Relaxed structures from a DFT study of Al3Sc (Pm-3m); L12 structure, in tension along [100]

They can include metastable forms, forms that only their symmetry keeps from distorting, and reference structures, such as a clean host or a free molecule. Many lattices were held, and may come from another functional.

The crystal (Al3Sc), relaxed in r2SCAN with its tensile strain held at 1% and its other strains free:
{"group": "P4/mmm", "cell": {"a": 4.077, "c": 4.124}, "sites": [["Al", "1c", 0.5, 0.5, 0], ["Al", "2e", 0, 0.5, 0.5], ["Sc", "1a", 0, 0, 0]]}

The crystal (Al3Sc), relaxed in r2SCAN with its tensile strain held at 2.5% and its other strains free:
{"group": "P4/mmm", "cell": {"a": 4.068, "c": 4.185}, "sites": [["Al", "1c", 0.5, 0.5, 0], ["Al", "2e", 0, 0.5, 0.5], ["Sc", "1a", 0, 0, 0]]}

The crystal (Al3Sc), relaxed in r2SCAN with its tensile strain held at 5% and its other strains free:
{"group": "P4/mmm", "cell": {"a": 4.055, "c": 4.287}, "sites": [["Al", "1c", 0.5, 0.5, 0], ["Al", "2e", 0, 0.5, 0.5], ["Sc", "1a", 0, 0, 0]]}

The crystal (Al3Sc), relaxed in r2SCAN with its tensile strain held at 7.5% and its other strains free:
{"group": "P4/mmm", "cell": {"a": 4.042, "c": 4.389}, "sites": [["Al", "1c", 0.5, 0.5, 0], ["Al", "2e", 0, 0.5, 0.5], ["Sc", "1a", 0, 0, 0]]}

The crystal (Al3Sc), relaxed in r2SCAN with its tensile strain held at 10% and its other strains free:
{"group": "P4/mmm", "cell": {"a": 4.03, "c": 4.491}, "sites": [["Al", "1c", 0.5, 0.5, 0], ["Al", "2e", 0, 0.5, 0.5], ["Sc", "1a", 0, 0, 0]]}

The crystal (Al3Sc), relaxed in r2SCAN with its tensile strain held at 12.5% and its other strains free:
{"group": "P4/mmm", "cell": {"a": 4.015, "c": 4.593}, "sites": [["Al", "1c", 0.5, 0.5, 0], ["Al", "2e", 0, 0.5, 0.5], ["Sc", "1a", 0, 0, 0]]}

The crystal (Al3Sc), relaxed in r2SCAN with its tensile strain held at 15% and its other strains free:
{"group": "P4/mmm", "cell": {"a": 3.999, "c": 4.695}, "sites": [["Al", "1c", 0.5, 0.5, 0], ["Al", "2e", 0, 0.5, 0.5], ["Sc", "1a", 0, 0, 0]]}

The crystal (Al3Sc), relaxed in r2SCAN with its tensile strain held at 17.5% and its other strains free:
{"group": "P4/mmm", "cell": {"a": 3.986, "c": 4.797}, "sites": [["Al", "1c", 0.5, 0.5, 0], ["Al", "2e", 0, 0.5, 0.5], ["Sc", "1a", 0, 0, 0]]}

The crystal (Al3Sc), relaxed in r2SCAN with its tensile strain held at 20% and its other strains free:
{"group": "P4/mmm", "cell": {"a": 3.977, "c": 4.899}, "sites": [["Al", "1c", 0.5, 0.5, 0], ["Al", "2e", 0, 0.5, 0.5], ["Sc", "1a", 0, 0, 0]]}

The crystal (Al3Sc), relaxed in r2SCAN with its tensile strain held at 22.5% and its other strains free:
{"group": "P4/mmm", "cell": {"a": 3.972, "c": 5.001}, "sites": [["Al", "1c", 0.5, 0.5, 0], ["Al", "2e", 0, 0.5, 0.5], ["Sc", "1a", 0, 0, 0]]}

The crystal (Al3Sc), relaxed in r2SCAN with its tensile strain held at 25% and its other strains free:
{"group": "P4/mmm", "cell": {"a": 3.964, "c": 5.104}, "sites": [["Al", "1c", 0.5, 0.5, 0], ["Al", "2e", 0, 0.5, 0.5], ["Sc", "1a", 0, 0, 0]]}

The crystal (Al3Sc), relaxed in r2SCAN with its tensile strain held at 27.5% and its other strains free:
{"group": "P4/mmm", "cell": {"a": 3.954, "c": 5.206}, "sites": [["Al", "1c", 0.5, 0.5, 0], ["Al", "2e", 0, 0.5, 0.5], ["Sc", "1a", 0, 0, 0]]}

The crystal (Al3Sc), relaxed in r2SCAN with its tensile strain held at 32.5% and its other strains free:
{"group": "P4/mmm", "cell": {"a": 3.938, "c": 5.41}, "sites": [["Al", "1c", 0.5, 0.5, 0], ["Al", "2e", 0, 0.5, 0.5], ["Sc", "1a", 0, 0, 0]]}

The crystal (Al3Sc), relaxed in r2SCAN with its tensile strain held at 35% and its other strains free:
{"group": "P4/mmm", "cell": {"a": 3.927, "c": 5.512}, "sites": [["Al", "1c", 0.5, 0.5, 0], ["Al", "2e", 0, 0.5, 0.5], ["Sc", "1a", 0, 0, 0]]}

The crystal (Al3Sc), relaxed in r2SCAN with its tensile strain held at 30% and its other strains free:
{"group": "P4/mmm", "cell": {"a": 3.947, "c": 5.308}, "sites": [["Al", "1c", 0.5, 0.5, 0], ["Al", "2e", 0, 0.5, 0.5], ["Sc", "1a", 0, 0, 0]]}

The crystal (Al3Sc), relaxed in PBEsol with its tensile strain held at 1% and its other strains free:
{"group": "P4/mmm", "cell": {"a": 4.066, "c": 4.113}, "sites": [["Al", "1c", 0.5, 0.5, 0], ["Al", "2e", 0, 0.5, 0.5], ["Sc", "1a", 0, 0, 0]]}

The crystal (Al3Sc), relaxed in PBEsol with its tensile strain held at 2.5% and its other strains free:
{"group": "P4/mmm", "cell": {"a": 4.057, "c": 4.174}, "sites": [["Al", "1c", 0.5, 0.5, 0], ["Al", "2e", 0, 0.5, 0.5], ["Sc", "1a", 0, 0, 0]]}

The crystal (Al3Sc), relaxed in PBEsol with its tensile strain held at 5% and its other strains free:
{"group": "P4/mmm", "cell": {"a": 4.043, "c": 4.276}, "sites": [["Al", "1c", 0.5, 0.5, 0], ["Al", "2e", 0, 0.5, 0.5], ["Sc", "1a", 0, 0, 0]]}

The crystal (Al3Sc), relaxed in PBEsol with its tensile strain held at 7.5% and its other strains free:
{"group": "P4/mmm", "cell": {"a": 4.03, "c": 4.378}, "sites": [["Al", "1c", 0.5, 0.5, 0], ["Al", "2e", 0, 0.5, 0.5], ["Sc", "1a", 0, 0, 0]]}

The crystal (Al3Sc), relaxed in PBEsol with its tensile strain held at 10% and its other strains free:
{"group": "P4/mmm", "cell": {"a": 4.016, "c": 4.48}, "sites": [["Al", "1c", 0.5, 0.5, 0], ["Al", "2e", 0, 0.5, 0.5], ["Sc", "1a", 0, 0, 0]]}

The crystal (Al3Sc), relaxed in PBEsol with its tensile strain held at 12.5% and its other strains free:
{"group": "P4/mmm", "cell": {"a": 4.002, "c": 4.582}, "sites": [["Al", "1c", 0.5, 0.5, 0], ["Al", "2e", 0, 0.5, 0.5], ["Sc", "1a", 0, 0, 0]]}

The crystal (Al3Sc), relaxed in PBEsol with its tensile strain held at 15% and its other strains free:
{"group": "P4/mmm", "cell": {"a": 3.987, "c": 4.684}, "sites": [["Al", "1c", 0.5, 0.5, 0], ["Al", "2e", 0, 0.5, 0.5], ["Sc", "1a", 0, 0, 0]]}

The crystal (Al3Sc), relaxed in PBEsol with its tensile strain held at 17.5% and its other strains free:
{"group": "P4/mmm", "cell": {"a": 3.974, "c": 4.785}, "sites": [["Al", "1c", 0.5, 0.5, 0], ["Al", "2e", 0, 0.5, 0.5], ["Sc", "1a", 0, 0, 0]]}

The crystal (Al3Sc), relaxed in PBEsol with its tensile strain held at 20% and its other strains free:
{"group": "P4/mmm", "cell": {"a": 3.963, "c": 4.887}, "sites": [["Al", "1c", 0.5, 0.5, 0], ["Al", "2e", 0, 0.5, 0.5], ["Sc", "1a", 0, 0, 0]]}

The crystal (Al3Sc), relaxed in PBEsol with its tensile strain held at 22.5% and its other strains free:
{"group": "P4/mmm", "cell": {"a": 3.958, "c": 4.989}, "sites": [["Al", "1c", 0.5, 0.5, 0], ["Al", "2e", 0, 0.5, 0.5], ["Sc", "1a", 0, 0, 0]]}

The crystal (Al3Sc), relaxed in PBEsol with its tensile strain held at 25% and its other strains free:
{"group": "P4/mmm", "cell": {"a": 3.949, "c": 5.091}, "sites": [["Al", "1c", 0.5, 0.5, 0], ["Al", "2e", 0, 0.5, 0.5], ["Sc", "1a", 0, 0, 0]]}

The crystal (Al3Sc), relaxed in PBEsol with its tensile strain held at 27.5% and its other strains free:
{"group": "P4/mmm", "cell": {"a": 3.94, "c": 5.193}, "sites": [["Al", "1c", 0.5, 0.5, 0], ["Al", "2e", 0, 0.5, 0.5], ["Sc", "1a", 0, 0, 0]]}

The crystal (Al3Sc), relaxed in PBEsol with its tensile strain held at 32.5% and its other strains free:
{"group": "P4/mmm", "cell": {"a": 3.919, "c": 5.396}, "sites": [["Al", "1c", 0.5, 0.5, 0], ["Al", "2e", 0, 0.5, 0.5], ["Sc", "1a", 0, 0, 0]]}

The crystal (Al3Sc), relaxed in PBEsol with its tensile strain held at 35% and its other strains free:
{"group": "P4/mmm", "cell": {"a": 3.907, "c": 5.498}, "sites": [["Al", "1c", 0.5, 0.5, 0], ["Al", "2e", 0, 0.5, 0.5], ["Sc", "1a", 0, 0, 0]]}

The crystal (Al3Sc), relaxed in PBEsol with its tensile strain held at 30% and its other strains free:
{"group": "P4/mmm", "cell": {"a": 3.93, "c": 5.294}, "sites": [["Al", "1c", 0.5, 0.5, 0], ["Al", "2e", 0, 0.5, 0.5], ["Sc", "1a", 0, 0, 0]]}

The crystal (Al3Sc), relaxed in RPBE with its tensile strain held at 1% and its other strains free:
{"group": "P4/mmm", "cell": {"a": 4.129, "c": 4.177}, "sites": [["Al", "1c", 0.5, 0.5, 0], ["Al", "2e", 0, 0.5, 0.5], ["Sc", "1a", 0, 0, 0]]}

The crystal (Al3Sc), relaxed in RPBE with its tensile strain held at 2.5% and its other strains free:
{"group": "P4/mmm", "cell": {"a": 4.12, "c": 4.239}, "sites": [["Al", "1c", 0.5, 0.5, 0], ["Al", "2e", 0, 0.5, 0.5], ["Sc", "1a", 0, 0, 0]]}

The crystal (Al3Sc), relaxed in RPBE with its tensile strain held at 5% and its other strains free:
{"group": "P4/mmm", "cell": {"a": 4.106, "c": 4.343}, "sites": [["Al", "1c", 0.5, 0.5, 0], ["Al", "2e", 0, 0.5, 0.5], ["Sc", "1a", 0, 0, 0]]}

The crystal (Al3Sc), relaxed in RPBE with its tensile strain held at 7.5% and its other strains free:
{"group": "P4/mmm", "cell": {"a": 4.093, "c": 4.446}, "sites": [["Al", "1c", 0.5, 0.5, 0], ["Al", "2e", 0, 0.5, 0.5], ["Sc", "1a", 0, 0, 0]]}

The crystal (Al3Sc), relaxed in RPBE with its tensile strain held at 10% and its other strains free:
{"group": "P4/mmm", "cell": {"a": 4.078, "c": 4.549}, "sites": [["Al", "1c", 0.5, 0.5, 0], ["Al", "2e", 0, 0.5, 0.5], ["Sc", "1a", 0, 0, 0]]}

The crystal (Al3Sc), relaxed in RPBE with its tensile strain held at 12.5% and its other strains free:
{"group": "P4/mmm", "cell": {"a": 4.061, "c": 4.653}, "sites": [["Al", "1c", 0.5, 0.5, 0], ["Al", "2e", 0, 0.5, 0.5], ["Sc", "1a", 0, 0, 0]]}

The crystal (Al3Sc), relaxed in RPBE with its tensile strain held at 15% and its other strains free:
{"group": "P4/mmm", "cell": {"a": 4.047, "c": 4.756}, "sites": [["Al", "1c", 0.5, 0.5, 0], ["Al", "2e", 0, 0.5, 0.5], ["Sc", "1a", 0, 0, 0]]}

The crystal (Al3Sc), relaxed in RPBE with its tensile strain held at 17.5% and its other strains free:
{"group": "P4/mmm", "cell": {"a": 4.035, "c": 4.86}, "sites": [["Al", "1c", 0.5, 0.5, 0], ["Al", "2e", 0, 0.5, 0.5], ["Sc", "1a", 0, 0, 0]]}

The crystal (Al3Sc), relaxed in RPBE with its tensile strain held at 20% and its other strains free:
{"group": "P4/mmm", "cell": {"a": 4.024, "c": 4.963}, "sites": [["Al", "1c", 0.5, 0.5, 0], ["Al", "2e", 0, 0.5, 0.5], ["Sc", "1a", 0, 0, 0]]}

The crystal (Al3Sc), relaxed in RPBE with its tensile strain held at 22.5% and its other strains free:
{"group": "P4/mmm", "cell": {"a": 4.02, "c": 5.066}, "sites": [["Al", "1c", 0.5, 0.5, 0], ["Al", "2e", 0, 0.5, 0.5], ["Sc", "1a", 0, 0, 0]]}

The crystal (Al3Sc), relaxed in RPBE with its tensile strain held at 25% and its other strains free:
{"group": "P4/mmm", "cell": {"a": 4.01, "c": 5.17}, "sites": [["Al", "1c", 0.5, 0.5, 0], ["Al", "2e", 0, 0.5, 0.5], ["Sc", "1a", 0, 0, 0]]}

The crystal (Al3Sc), relaxed in RPBE with its tensile strain held at 27.5% and its other strains free:
{"group": "P4/mmm", "cell": {"a": 4.001, "c": 5.273}, "sites": [["Al", "1c", 0.5, 0.5, 0], ["Al", "2e", 0, 0.5, 0.5], ["Sc", "1a", 0, 0, 0]]}

The crystal (Al3Sc), relaxed in RPBE with its tensile strain held at 32.5% and its other strains free:
{"group": "P4/mmm", "cell": {"a": 3.982, "c": 5.48}, "sites": [["Al", "1c", 0.5, 0.5, 0], ["Al", "2e", 0, 0.5, 0.5], ["Sc", "1a", 0, 0, 0]]}

The crystal (Al3Sc), relaxed in RPBE with its tensile strain held at 35% and its other strains free:
{"group": "P4/mmm", "cell": {"a": 3.971, "c": 5.583}, "sites": [["Al", "1c", 0.5, 0.5, 0], ["Al", "2e", 0, 0.5, 0.5], ["Sc", "1a", 0, 0, 0]]}

The crystal (Al3Sc), relaxed in RPBE with its tensile strain held at 30% and its other strains free:
{"group": "P4/mmm", "cell": {"a": 3.992, "c": 5.376}, "sites": [["Al", "1c", 0.5, 0.5, 0], ["Al", "2e", 0, 0.5, 0.5], ["Sc", "1a", 0, 0, 0]]}
